Relaxed point defects in MgZnO2 (I41/amd)

Each is one defect in a periodic cell, named by the atoms that it adds and removes. Nearby atoms may have rearranged, and its site needn't be the most stable one. Unless it was free, the lattice is the bulk crystal's, which may come from another functional.

One interstitial O atom (Mg20O41Zn20, charge -2), loosely relaxed in r2SCAN:
81
Lattice="-8.4587 4.2294 0 -4.2294 -8.4587 0 4.2294 0 8.5071" pbc="T T T"
Mg -4.24 -8.447 0.018
Zn -6.34 -6.354 0.001
Mg -4.183 -4.259 0.018
Zn -10.566 -2.195 0.011
Zn -6.367 2.141 -0.001
O -4.244 2.126 0.047
O -4.248 -6.364 0.058
O -8.364 -2.196 0.055
O -8.474 2.147 0.058
O -3.05 -3.163 1.059
Zn -6.43 -4.254 2.126
O -8.467 -4.248 2.074
Mg -8.458 -2.108 2.124
Mg -4.237 -2.128 2.095
O -8.453 0.018 2.093
Zn -6.359 -0.011 2.105
O -4.296 -0.009 2.069
Zn -2.133 0.035 2.132
O 0.133 0.059 2.085
Mg -4.255 2.088 2.133
O -6.417 -6.46 2.177
Mg -4.242 -6.369 2.164
O -2.089 -6.322 2.197
Zn -10.545 -4.212 2.164
Zn -2.061 -4.226 2.186
O -6.375 -2.109 2.18
Mg 0.039 -2.069 2.17
O -6.342 2.132 2.188
O -4.549 -4.454 2.327
O -1.832 -1.773 2.487
O -8.47 -2.112 4.198
Mg -6.346 -2.148 4.209
O -4.243 -2.118 4.176
Zn -4.19 -0.019 4.232
Zn -0.039 -0.019 4.247
O -4.248 2.11 4.208
O -4.217 -6.397 4.259
Mg -2.114 -6.342 4.263
O -6.439 -4.268 4.329
O -10.538 -4.229 4.317
Zn -8.469 -4.23 4.297
Zn -4.253 -4.235 4.253
O -2.096 -4.226 4.293
Mg -2.117 -2.074 4.324
O 0.091 -2.117 4.334
Zn -8.449 0.001 4.27
O -6.344 -0.002 4.274
Mg -6.319 2.113 4.28
Mg -2.122 2.119 4.268
O -2.113 0.083 4.41
O -6.344 -2.204 6.206
O -2.093 -6.338 6.329
O -2.198 -2.129 6.3
Mg -6.314 -0.051 6.308
O -4.174 0.017 6.341
Zn -4.232 -6.337 6.363
O -4.228 -4.253 6.391
O 0.008 -4.254 6.421
Mg -6.358 -4.236 6.363
Mg -2.104 -4.226 6.375
Zn -8.432 -2.114 6.387
Zn -4.268 -2.091 6.376
Zn 0.001 -2.099 6.394
Mg -2.108 0.014 6.41
Mg 2.107 0.014 6.382
O 0.011 0.083 6.394
O -6.304 2.112 6.363
Zn -4.218 2.099 6.378
O -2.132 2.159 6.364
O -8.476 -4.227 6.457
O -6.101 -0.377 8.158
O -0.316 -1.878 8.3
O -2.112 -4.301 8.441
O -6.323 -4.215 8.446
O 2.096 0.01 8.44
Mg -4.209 -4.255 8.485
Zn -2.174 -2.141 8.495
Zn 2.157 -2.08 8.46
Mg -4.235 -0.009 8.476
Mg -0.047 0.045 8.481
O -2.19 0.113 8.465

One interstitial O atom (Mg20O41Zn20, charge -1, atomic moments summing to 0.9 μB), loosely relaxed in r2SCAN:
81
Lattice="-8.4587 4.2294 0 -4.2294 -8.4587 0 4.2294 0 8.5071" pbc="T T T"
Mg -4.228 -8.442 0.008
Mg -4.103 -4.203 0.042
Zn -10.57 -2.231 0.013
O -8.407 -2.165 0.048
Zn -6.371 -2.115 0.011
Mg -4.281 0.024 0.001
O -8.463 2.142 0.046
Zn -6.379 2.119 0.02
O -4.246 2.122 0.047
O -4.257 -6.364 0.056
O -2.513 -3.22 1.015
Mg -4.254 -6.348 2.146
O -8.472 -4.244 2.079
Zn -6.366 -4.232 2.109
Mg -4.097 -2.166 2.072
Mg -8.441 -2.137 2.123
O -8.456 -0.004 2.101
Zn -6.363 -0.019 2.109
O -4.29 0.016 2.073
O 0.056 0.04 2.088
Zn -2.136 0.092 2.133
Mg -4.261 2.111 2.13
O -6.387 -6.387 2.184
O -2.109 -6.368 2.204
O -4.387 -4.322 2.191
Zn -10.581 -4.243 2.161
O -6.358 -2.125 2.165
Mg -0.077 -2.093 2.155
O -6.377 2.134 2.174
Zn -2.044 -4.386 2.362
O -2.05 -1.763 2.482
O -4.229 -6.359 4.239
O -8.479 -2.117 4.199
Mg -6.335 -2.149 4.197
O -4.244 -2.129 4.212
Zn -4.205 -0.026 4.21
Mg -6.356 2.119 4.245
O -4.257 2.12 4.208
Mg -2.122 -6.373 4.293
O -6.391 -4.27 4.292
Zn -8.464 -4.227 4.263
Zn -4.265 -4.228 4.254
O -2.115 -4.229 4.337
O 0.024 -2.115 4.284
Zn -8.441 0 4.283
O -6.349 0 4.254
Zn -0.051 -0.009 4.255
O 2.111 0.001 4.311
Mg -2.13 2.12 4.274
Mg -2.134 -2.066 4.363
O -2.123 0.083 4.417
O -6.354 -2.201 6.207
O -2.111 -6.342 6.338
Mg -6.335 -0.05 6.257
O -6.341 2.113 6.316
Zn -4.212 2.103 6.343
Zn -4.25 -6.342 6.385
O -8.484 -4.236 6.432
Mg -6.358 -4.237 6.358
O -4.233 -4.247 6.412
Mg -2.111 -4.231 6.409
O -0.01 -4.235 6.405
Zn -8.428 -2.106 6.402
Zn -4.273 -2.107 6.386
O -2.163 -2.115 6.355
Zn -0.036 -2.108 6.404
O -4.22 0.015 6.37
Mg -2.139 0.023 6.423
O -0.005 0.03 6.428
Mg 2.099 0.039 6.359
O -2.13 2.15 6.366
O -6.26 -0.393 8.125
Zn 2.187 -1.933 8.299
O 2.094 0.042 8.439
Zn -2.105 -6.313 8.498
O -2.116 -4.264 8.464
O -6.341 -4.224 8.452
Mg -4.219 -4.246 8.496
O -0.165 -2.017 8.454
Mg -4.305 -0.009 8.493
O -2.177 0.056 8.47

One interstitial Mg atom (Mg21O40Zn20, charge +2), loosely relaxed in r2SCAN:
81
Lattice="-8.4587 4.2294 0 -4.2294 -8.4587 0 4.2294 0 8.5071" pbc="T T T"
Zn -6.398 -6.37 0.009
O -4.247 -6.365 0.028
Mg -12.624 -4.173 0.026
Mg -8.487 -4.232 -0.001
O -8.467 -2.113 0.034
Mg -4.236 -0.009 0.012
Zn -6.331 2.114 0.004
O -4.243 2.104 0.038
O -4.191 -2.148 0.091
O -8.429 2.116 0.083
Mg -2.873 -3.146 1.056
O -4.159 -4.198 2.032
Mg -4.225 -6.351 2.124
O -6.328 -6.332 2.147
Zn -10.579 -4.256 2.122
O -8.462 -4.247 2.087
Zn -6.344 -4.236 2.126
Mg -8.422 -2.191 2.104
O -8.469 0.002 2.065
Zn -6.381 0.046 2.123
O -4.247 0.031 2.105
Zn -2.115 0.007 2.147
O -0.005 0.005 2.094
Mg -4.228 2.115 2.119
O -2.118 -6.395 2.171
O -6.388 -2.118 2.182
Mg -0.019 -2.096 2.153
O -6.359 2.118 2.16
O -2.114 -2.05 2.307
Mg -4.439 -1.934 2.313
Zn -1.825 -4.55 2.587
Mg -6.322 -6.346 4.231
O -4.228 -6.335 4.207
Zn -8.467 -4.242 4.224
O -0.015 -2.15 4.22
O -8.509 -2.097 4.206
Zn -0.036 -0.021 4.243
Mg -6.355 2.122 4.21
O -4.226 2.122 4.187
Mg -2.157 -6.426 4.324
O -6.354 -4.23 4.275
Zn -4.266 -4.224 4.294
Mg -6.401 -2.127 4.286
O -4.274 -2.106 4.277
Mg -2.136 -2.093 4.315
O -6.344 -0.014 4.272
Zn -4.226 0.027 4.29
O -2.124 0.016 4.32
O 2.097 -0.005 4.276
O -2.172 -4.228 4.4
Zn -8.388 0.012 4.372
O -6.385 2.105 6.218
Zn -4.121 2.107 6.238
O -6.391 -2.127 6.334
Mg -6.339 -0.021 6.341
Mg 2.075 0.063 6.303
O -2.098 2.119 6.342
O -2.128 -6.351 6.361
Zn -4.253 -6.344 6.39
O -8.493 -4.277 6.425
Mg -6.349 -4.231 6.383
O -4.262 -4.23 6.432
Mg -2.188 -4.23 6.392
O -0.04 -4.242 6.407
Zn -8.478 -2.164 6.36
Zn -4.255 -2.108 6.4
O -2.121 -2.11 6.377
Zn -0.033 -2.114 6.369
O -4.226 0.038 6.415
Mg -2.107 0.002 6.397
O 0 -0.016 6.427
Zn 2.47 -1.815 8.019
O -6.313 -0.03 8.343
Mg -0.217 -4.403 8.358
O -6.347 -4.22 8.471
O -2.171 -4.235 8.467
Zn -6.339 -2.107 8.492
Zn -2.125 -2.111 8.502
Mg -4.221 -0.009 8.492
O -2.112 -0.016 8.487
O 2.11 0.019 8.454

One interstitial Zn atom (Mg20O40Zn21, charge +2), loosely relaxed in r2SCAN:
81
Lattice="-8.4587 4.2294 0 -4.2294 -8.4587 0 4.2294 0 8.5071" pbc="T T T"
Zn -6.394 -6.352 0.006
O -4.246 -6.358 0.034
Mg -12.63 -4.171 0.021
O -8.468 -2.119 0.038
Mg -4.24 0.001 0.009
Zn -6.334 2.115 0.001
O -4.245 2.107 0.039
O -4.206 -2.142 0.081
O -8.435 2.112 0.075
Zn -2.796 -3.146 1.053
O -4.18 -4.201 2.048
Mg -4.228 -6.353 2.128
Zn -10.58 -4.258 2.127
O -8.465 -4.246 2.088
Zn -6.359 -4.236 2.128
Mg -8.427 -2.187 2.111
O -8.471 0.002 2.069
Zn -6.379 0.04 2.122
O -4.25 0.024 2.099
Zn -2.121 0.039 2.142
O -0.006 0.008 2.091
Mg -4.234 2.115 2.121
O -2.121 -6.404 2.174
O -6.332 -6.327 2.153
O -6.387 -2.118 2.178
Mg -0.009 -2.094 2.153
O -6.361 2.117 2.159
Mg -4.426 -1.959 2.287
O -2.102 -2.007 2.32
Zn -1.849 -4.55 2.561
Mg -6.325 -6.343 4.236
O -4.228 -6.336 4.21
Zn -8.467 -4.245 4.233
O -8.504 -2.104 4.209
O -0.013 -2.148 4.224
Zn -0.035 -0.02 4.244
Mg -6.353 2.121 4.214
O -4.227 2.117 4.19
Mg -2.152 -6.424 4.322
O -6.355 -4.231 4.277
Zn -4.266 -4.226 4.298
Mg -6.395 -2.128 4.28
O -4.268 -2.111 4.266
Mg -2.135 -2.093 4.324
O -6.348 -0.013 4.269
Zn -4.226 0.019 4.277
O -2.123 0.016 4.318
O 2.097 -0.007 4.278
O -2.163 -4.225 4.393
Zn -8.4 0.006 4.361
O -6.377 2.102 6.232
Zn -4.136 2.102 6.249
O -6.385 -2.13 6.33
Mg -6.341 -0.022 6.328
Mg 2.08 0.064 6.305
O -2.103 2.117 6.342
Zn -4.253 -6.344 6.389
O -2.128 -6.348 6.359
O -8.49 -4.273 6.426
Mg -6.35 -4.234 6.38
O -4.259 -4.229 6.429
Mg -2.18 -4.233 6.394
O -0.035 -4.239 6.41
Zn -8.474 -2.157 6.366
Zn -4.257 -2.109 6.399
O -2.122 -2.113 6.377
Zn -0.029 -2.113 6.368
O -4.227 0.029 6.412
Mg -2.107 0.001 6.395
O 0.002 -0.014 6.427
Zn 2.439 -1.801 8.047
O -6.308 -0.084 8.328
Mg -0.199 -4.38 8.378
O -6.35 -4.226 8.468
Mg -4.257 -4.236 8.506
O -2.166 -4.231 8.469
Zn -6.338 -2.137 8.492
Zn -2.142 -2.11 8.501
Mg -4.215 -0.013 8.492
O -2.113 -0.014 8.483
O 2.106 0.042 8.454

One interstitial Zn atom (Mg20O40Zn21, charge +1, atomic moments summing to 0.8 μB), loosely relaxed in r2SCAN:
81
Lattice="-8.4587 4.2294 0 -4.2294 -8.4587 0 4.2294 0 8.5071" pbc="T T T"
Zn -6.394 -6.353 0.006
O -4.254 -6.367 0.036
Mg -12.629 -4.176 0.022
O -8.453 -2.125 0.043
Zn -6.372 -2.112 -0.001
Mg -4.242 -0.005 0.009
Zn -6.33 2.115 0
O -4.249 2.109 0.042
O -4.262 -2.141 0.086
O -8.395 2.123 0.069
Zn -2.799 -3.13 1.041
O -4.214 -4.205 2.04
Mg -4.227 -6.353 2.125
Zn -10.58 -4.259 2.128
O -8.46 -4.248 2.086
Zn -6.356 -4.233 2.127
Mg -8.426 -2.182 2.114
Mg -0.028 -2.096 2.147
O -8.443 -0.002 2.077
Zn -6.376 0.042 2.12
O -4.263 0.034 2.098
Zn -2.122 0.041 2.138
O 0.001 0.01 2.09
Mg -4.237 2.117 2.122
O -6.338 -6.334 2.162
O -10.574 -2.19 2.195
O -6.389 -2.119 2.196
O -6.361 2.126 2.169
Mg -4.421 -1.954 2.288
O -2.122 -1.962 2.359
Zn -1.861 -4.531 2.531
Mg -6.324 -6.342 4.238
O -4.227 -6.338 4.205
Zn -8.467 -4.244 4.235
O -8.499 -2.11 4.208
O -0.009 -2.139 4.226
Zn -0.036 -0.02 4.244
Mg -6.353 2.122 4.213
O -4.225 2.12 4.188
Mg -2.147 -6.422 4.319
O -6.357 -4.235 4.285
Zn -4.259 -4.226 4.28
Mg -6.392 -2.128 4.277
O -4.27 -2.112 4.27
Mg -2.135 -2.092 4.335
Zn -8.403 0.009 4.347
O -6.343 -0.009 4.279
Zn -4.223 0.019 4.282
O -2.124 0.027 4.337
O 2.1 -0.007 4.285
O -2.154 -4.232 4.393
O -6.367 2.11 6.221
O -2.13 -6.347 6.35
O -6.384 -2.143 6.313
Mg -6.342 -0.023 6.328
Mg 2.082 0.065 6.308
Zn -4.136 2.098 6.255
O -2.098 2.119 6.332
Zn -4.251 -6.346 6.386
O -8.485 -4.271 6.43
Mg -6.346 -4.236 6.378
O -4.255 -4.234 6.427
Mg -2.175 -4.234 6.389
O -0.035 -4.243 6.402
Zn -8.471 -2.157 6.364
Zn -4.259 -2.11 6.401
O -2.126 -2.115 6.373
Zn -0.024 -2.116 6.379
O -4.224 0.024 6.415
Mg -2.108 0.001 6.4
O 0.001 -0.011 6.431
Zn 2.444 -1.814 8.068
O -6.323 -0.139 8.306
Mg -0.192 -4.387 8.374
O 2.105 0.058 8.436
O -6.342 -4.217 8.462
Mg -4.253 -4.236 8.505
O -2.169 -4.249 8.455
Zn -6.337 -2.141 8.496
Mg -4.233 -0.008 8.498
O -2.118 -0.009 8.475

O in place of one Mg atom (Mg19O41Zn20, charge -2), loosely relaxed in r2SCAN:
80
Lattice="-8.4587 4.2294 0 -4.2294 -8.4587 0 4.2294 0 8.5071" pbc="T T T"
O -8.442 -6.347 0.001
O -4.248 -6.174 0.006
O -8.435 -2.118 0.023
O -4.241 -2.123 0.018
O 0.453 -0.145 1.387
Zn -2.284 -0.009 1.967
Mg -8.438 2.135 2.012
Mg -4.238 -6.355 2.052
O -6.384 -6.285 2.134
Zn -10.426 -4.227 2.067
O -8.425 -4.223 2.073
Zn -6.319 -4.232 2.098
O -4.227 -4.216 2.078
Zn -2.111 -4.23 2.068
Mg -8.453 -2.111 2.099
O -6.342 -2.122 2.149
Mg -4.236 -2.129 2.1
O -2.115 -2.131 2.124
O -8.454 -0.024 2.067
Zn -6.366 0.001 2.081
O -4.272 -0.015 2.057
O -6.304 2.061 2.138
Mg -4.228 2.111 2.081
O -2.119 -6.332 2.15
O -0.451 0.156 2.525
O -4.221 -6.298 4.236
Mg -2.111 -6.345 4.228
Zn -8.445 -4.228 4.228
Zn -4.215 -4.23 4.233
O -8.459 -2.102 4.17
Mg -6.353 -2.118 4.233
O -4.228 -2.12 4.174
Mg -2.096 -2.086 4.209
O 0.015 -2.128 4.167
Zn -8.459 -0.001 4.227
Mg -6.34 2.113 4.216
O -4.239 2.11 4.173
Mg -2.115 2.1 4.225
O -6.322 -4.225 4.264
O -2.095 -4.222 4.258
O -6.342 -0.008 4.276
Zn -4.242 0.012 4.262
O -2.191 0.007 4.341
O 2.094 -0.001 4.252
Zn 0.03 -0.006 4.401
O -8.451 -4.228 6.24
O -2.101 -6.354 6.312
Mg -2.08 -4.235 6.339
O -6.35 -2.124 6.302
O -2.095 -2.118 6.302
O -6.351 2.118 6.304
O -2.114 2.115 6.315
Zn -4.228 -6.308 6.388
Mg -6.375 -4.233 6.372
O -4.169 -4.208 6.359
O 0.01 -4.216 6.376
Zn -4.234 -2.128 6.352
Zn 0.012 -2.131 6.371
Mg -6.347 -0.015 6.372
O -4.256 -0.044 6.386
Mg -2.164 0.008 6.368
O -0.02 -0.004 6.396
Mg 2.194 -0.002 6.415
Zn -4.228 2.184 6.441
Zn -8.45 -2.184 6.454
O -6.104 -4.232 8.358
O -2.102 -4.206 8.427
O -6.356 -0.023 8.442
O -2.114 -0.03 8.427
O 1.943 -0.015 8.431
Zn -2.034 -6.428 8.487
Mg -4.145 -4.232 8.451
Mg 0.016 -4.188 8.478
Zn -6.45 -2.24 8.484
Zn -2.115 -2.119 8.471
Zn 2.207 -2.054 8.474
Mg -4.256 -0.071 8.468
Mg -0.065 0.008 8.455
O -4.232 1.899 8.466
Zn -2.213 2.228 8.48

O in place of one Mg atom (Mg19O41Zn20, charge -4), loosely relaxed in r2SCAN:
80
Lattice="-8.4587 4.2294 0 -4.2294 -8.4587 0 4.2294 0 8.5071" pbc="T T T"
Mg -8.4 -4.265 0.002
O -8.496 -2.105 0.005
O -4.277 -2.103 0.001
O -8.393 1.959 0.044
Zn -6.351 2.131 0.017
Zn -5.996 -6.733 0.122
O -0.551 0.603 1.344
Zn -11.364 -4.082 1.426
O -8.493 -0.107 2.038
O -6.195 1.78 2.032
O -2.189 -6.304 2.119
Mg -4.302 -6.149 2.073
O -8.408 -4.195 2.063
Zn -6.375 -4.175 2.053
Zn -2.118 -4.248 2.081
O -4.224 -4.139 2.053
Mg -8.55 -2.178 2.089
Mg -4.189 -2.104 2.093
Zn -6.331 -0.117 2.137
O -4.111 -0.059 2.069
Mg -8.436 1.908 2.112
Mg -4.221 2.139 2.067
O -6.428 -6.145 2.199
O -2.069 -2.17 2.181
O -6.327 -2.105 2.162
Zn -2.079 -0.07 2.165
O 0.721 -0.771 2.891
Mg -6.46 2.359 4.042
Mg -2.12 -6.386 4.227
Mg -6.377 -6.298 4.224
O -4.261 -6.315 4.167
Zn -8.491 -4.227 4.177
O -8.441 -2.082 4.173
Mg -6.332 -2.127 4.24
O -4.204 -2.122 4.174
Zn -4.26 0.053 4.216
O -4.241 2.119 4.168
O -2.178 -4.3 4.289
O -6.303 -4.189 4.303
Zn -4.232 -4.226 4.261
Mg -2.094 -2.166 4.264
Zn -8.438 -0.096 4.291
O -6.303 -0.07 4.276
O -2.133 0.001 4.26
Zn 0.022 0.112 4.337
O -0.103 -2.414 4.375
O -1.967 -8.326 4.514
O -8.373 -4.211 6.302
O -6.295 -2.094 6.296
Zn -4.228 -2.123 6.335
O -2.175 -2.126 6.307
Mg -2.152 0.002 6.323
O -0.099 0.004 6.328
Mg -6.33 0.054 6.321
O -6.308 2.113 6.259
O -2.112 2.106 6.298
O -2.1 -6.323 6.394
Mg -2.087 -4.264 6.394
Mg -6.365 -4.235 6.377
O -4.207 -4.241 6.393
O 0.017 -4.221 6.4
Zn -8.447 -2.174 6.444
Zn 0.046 -2.107 6.354
O -4.222 0.002 6.374
Mg 2.243 -0.002 6.407
Zn -4.227 2.208 6.43
Zn -4.181 -6.343 6.451
O -6.159 -4.22 8.348
O 1.822 -0.116 8.271
O 0.134 -5.996 8.41
O -2.117 -4.134 8.436
Mg 0.011 -4.095 8.44
Zn -6.363 -2.063 8.419
Zn -2.135 -2.118 8.448
O -2.127 -0.08 8.374
O -6.3 0.118 8.416
Zn 2.262 -1.997 8.486
Mg -4.218 -0.042 8.457
Mg -0.079 -0.005 8.468
O -0.007 2.093 8.504

O in place of one Mg atom (Mg19O41Zn20, charge -1, atomic moments summing to 0.9 μB), loosely relaxed in r2SCAN:
80
Lattice="-8.4587 4.2294 0 -4.2294 -8.4587 0 4.2294 0 8.5071" pbc="T T T"
O -8.433 -6.351 0.003
O -4.237 -6.179 0.026
O -8.432 -2.13 0.014
O -4.236 -2.109 0.015
O 0.389 -0.371 1.493
Zn -10.432 -4.241 2.015
Zn -2.27 0.002 2.031
Mg -8.446 1.968 2.04
O -2.14 -6.374 2.13
O -6.385 -6.278 2.149
Mg -4.238 -6.191 2.07
O -8.435 -4.231 2.08
Zn -6.335 -4.208 2.097
O -4.226 -4.175 2.078
Zn -2.116 -4.232 2.066
Mg -8.459 -2.118 2.091
O -6.344 -2.119 2.149
Mg -4.232 -2.118 2.098
O -2.093 -2.092 2.131
O -8.46 -0.055 2.064
Zn -6.35 -0.026 2.085
O -4.265 -0.009 2.066
O -6.306 2.052 2.127
Mg -4.228 2.108 2.084
O -0.374 0.349 2.425
O 0.005 -2.105 4.136
Mg -2.115 -6.357 4.221
Mg -6.355 -6.333 4.239
O -4.23 -6.294 4.224
Zn -8.455 -4.226 4.231
O -2.098 -4.225 4.234
O -8.468 -2.111 4.161
Mg -6.359 -2.119 4.239
O -4.225 -2.105 4.179
Mg -2.102 -2.095 4.214
O 2.065 -0.006 4.203
Mg -6.346 2.118 4.218
O -4.241 2.107 4.177
O -6.317 -4.22 4.26
Zn -4.221 -4.207 4.256
Zn -8.456 -0.021 4.254
O -6.353 -0.006 4.268
Zn -4.247 0.017 4.272
O -2.161 0.013 4.306
Zn -0.007 -0.001 4.386
O -8.461 -4.229 6.238
O -2.1 -6.355 6.306
Mg -2.08 -4.24 6.34
O -6.352 -2.123 6.313
O -2.092 -2.118 6.292
O -6.353 2.123 6.303
O -2.111 2.115 6.313
Zn -4.222 -6.314 6.392
Mg -6.383 -4.234 6.385
O -4.175 -4.215 6.359
O 0.009 -4.213 6.374
Zn -4.235 -2.132 6.359
Zn 0.015 -2.12 6.373
Mg -6.347 -0.009 6.373
O -4.249 -0.041 6.381
Mg -2.155 0.007 6.365
O -0.013 0.001 6.386
Mg 2.18 0 6.415
Zn -4.23 2.184 6.434
Zn -8.454 -2.186 6.454
O -6.11 -4.244 8.393
Mg -4.141 -4.241 8.445
O -2.098 -4.21 8.436
O -2.112 -0.03 8.432
Zn -2.025 -6.432 8.493
Mg 0.017 -4.172 8.466
Zn -6.444 -2.236 8.475
Zn -2.108 -2.121 8.458
Zn 2.217 -2.034 8.477
Mg -4.25 -0.09 8.455
O -6.35 -0.007 8.456
Mg -0.054 0.009 8.458
O 1.959 -0.007 8.464
O -4.218 1.892 8.465
Zn -2.187 2.193 8.459

O in place of one Mg atom (Mg19O41Zn20, charge -3, atomic moments summing to 0.9 μB), loosely relaxed in r2SCAN:
80
Lattice="-8.4587 4.2294 0 -4.2294 -8.4587 0 4.2294 0 8.5071" pbc="T T T"
Zn -6.127 -6.683 0.041
O -8.449 -2.111 0.027
O -4.283 -2.12 0.014
Zn -1.957 -1.888 0.011
O -4.272 2.11 0.014
O -0.835 0.066 1.022
Mg -4.219 -6.591 2.01
Zn -10.435 -4.222 2.004
Mg 0.009 -1.933 2.03
O -4.25 -0.018 2.042
Zn -6.287 -4.255 2.062
O -8.411 -4.221 2.07
O -4.226 -4.194 2.076
Zn -2.119 -4.222 2.062
O -10.536 -2.066 2.136
Mg -8.442 -2.103 2.11
Mg -4.235 -2.124 2.093
O -8.453 -0.01 2.076
Zn -6.383 0.013 2.097
O -6.295 2.06 2.132
Mg -4.21 2.107 2.076
O -6.36 -6.292 2.168
O -6.342 -2.108 2.161
O -2.125 -2.148 2.166
Zn -2.252 -0.022 2.255
O 0.448 -0.041 2.575
Mg -2.107 -6.364 4.215
Mg -6.326 -6.314 4.244
O -4.231 -6.313 4.226
Zn -4.215 -4.261 4.202
Zn -8.404 -4.23 4.228
Mg -2.099 -2.155 4.241
O -0.002 -2.18 4.228
O -8.435 -2.079 4.185
Mg -6.342 -2.117 4.24
O -4.227 -2.11 4.182
Zn -8.462 0.002 4.229
Mg -6.337 2.143 4.203
O -4.205 2.085 4.16
O -10.433 -4.225 4.349
O -6.309 -4.212 4.277
O -2.118 -4.245 4.289
O -6.329 -0.007 4.274
Zn -4.269 0.016 4.274
O -2.163 -0.007 4.269
Zn 0.032 -0.002 4.392
O -2.092 -6.341 6.306
O -8.392 -4.22 6.273
O -6.324 -2.108 6.315
O -2.139 -2.128 6.3
O -0.158 -0.009 6.325
Mg 2.247 -0.004 6.306
O -6.312 2.099 6.271
O -2.122 2.117 6.314
Zn -4.189 -6.355 6.42
Mg -2.084 -4.263 6.376
Mg -6.36 -4.227 6.409
O -4.201 -4.236 6.386
O 0.013 -4.208 6.386
Zn -8.445 -2.169 6.445
Zn -4.234 -2.143 6.357
Zn 0.039 -2.109 6.389
Mg -6.344 0.02 6.38
O -4.242 -0.032 6.384
Mg -2.188 0.002 6.351
Zn -4.223 2.193 6.456
O 1.715 -0.045 8.124
O -6.154 -4.21 8.441
O -2.11 -4.196 8.443
O -6.33 0.034 8.44
O -2.15 -0.041 8.429
Mg -0.143 0.005 8.442
O 0.047 -6.12 8.488
Mg -4.147 -4.257 8.467
Mg 0.024 -4.161 8.49
Zn -6.404 -2.174 8.488
Zn -2.127 -2.129 8.467
Mg -4.253 -0.04 8.492
O -4.185 1.932 8.502
Zn -2.18 2.211 8.486

O in place of one Mg atom (Mg19O41Zn20, charge +1, atomic moments summing to 0.9 μB), loosely relaxed in r2SCAN:
80
Lattice="-8.4587 4.2294 0 -4.2294 -8.4587 0 4.2294 0 8.5071" pbc="T T T"
O -8.389 -2.136 0.033
O -4.243 -2.094 0.036
O -8.485 1.963 0.016
O -4.256 2.117 0.043
O -4.247 -6.677 0.169
O -4.22 -8.102 0.367
O -0.004 0.098 1.797
O -4.206 -4.241 2.04
O -2.126 -6.378 2.136
Zn -10.471 -4.234 2.079
O -8.4 -4.242 2.104
Zn -6.32 -4.233 2.136
Zn -2.102 -4.234 2.095
Mg -8.43 -2.126 2.126
Mg -4.231 -2.104 2.125
O -2.102 -2.079 2.132
O -8.471 -0.031 2.082
Zn -6.368 -0.001 2.118
O -4.289 0.007 2.105
Zn -2.225 0.014 2.088
Mg -8.462 2.054 2.054
Mg -4.246 2.108 2.123
O -6.376 2.15 2.141
O -6.319 -6.363 2.161
Mg -4.224 -6.254 2.23
O -6.327 -2.129 2.156
O -4.222 -6.374 4.218
Mg -2.106 -6.366 4.242
Zn -8.444 -4.258 4.227
O -8.459 -2.112 4.174
Mg -6.334 -2.124 4.242
O -4.213 -2.108 4.2
Mg -2.101 -2.107 4.231
O -0.008 -2.08 4.151
Zn -8.462 0 4.239
O -2.072 0.004 4.243
O 2.044 -0.001 4.226
Mg -6.356 2.126 4.244
O -4.241 2.095 4.194
O -6.288 -4.238 4.272
Zn -4.219 -4.218 4.299
O -2.109 -4.237 4.261
O -6.378 0.002 4.285
Zn -4.255 0.019 4.269
Mg -2.131 2.116 4.262
Zn -0.001 -0.005 4.412
O -8.465 -4.22 6.242
O -2.087 -6.361 6.346
Zn -8.447 -2.172 6.263
Zn -4.21 -2.128 6.347
O -2.079 -2.129 6.33
O 2.088 -2.113 6.348
O -2.118 2.116 6.339
Zn -4.243 -6.335 6.398
Mg -2.078 -4.254 6.362
O 0.009 -4.287 6.444
Mg -6.38 -4.237 6.413
O -4.178 -4.235 6.404
O -6.356 -2.137 6.35
Zn 0.008 -2.105 6.383
Mg -6.345 -0.014 6.378
O -4.237 -0.032 6.386
Mg -2.146 0.009 6.378
O -0.029 0.013 6.429
Mg 2.16 0.006 6.428
Zn -4.232 2.185 6.447
Zn -2.207 -6.398 8.496
O -2.038 -4.312 8.468
O -6.123 -4.222 8.474
Mg -4.13 -4.247 8.492
Mg 0.029 -4.081 8.488
Zn -6.238 -2.175 8.483
Zn -2.102 -2.106 8.503
Zn 2.186 -1.999 8.495
O -6.383 -0.098 8.467
Mg -4.229 -0.044 8.481
O -2.136 -0.004 8.465
Mg -0.099 0.01 8.499
O 1.894 0.031 8.486
Zn -2.193 2.188 8.493
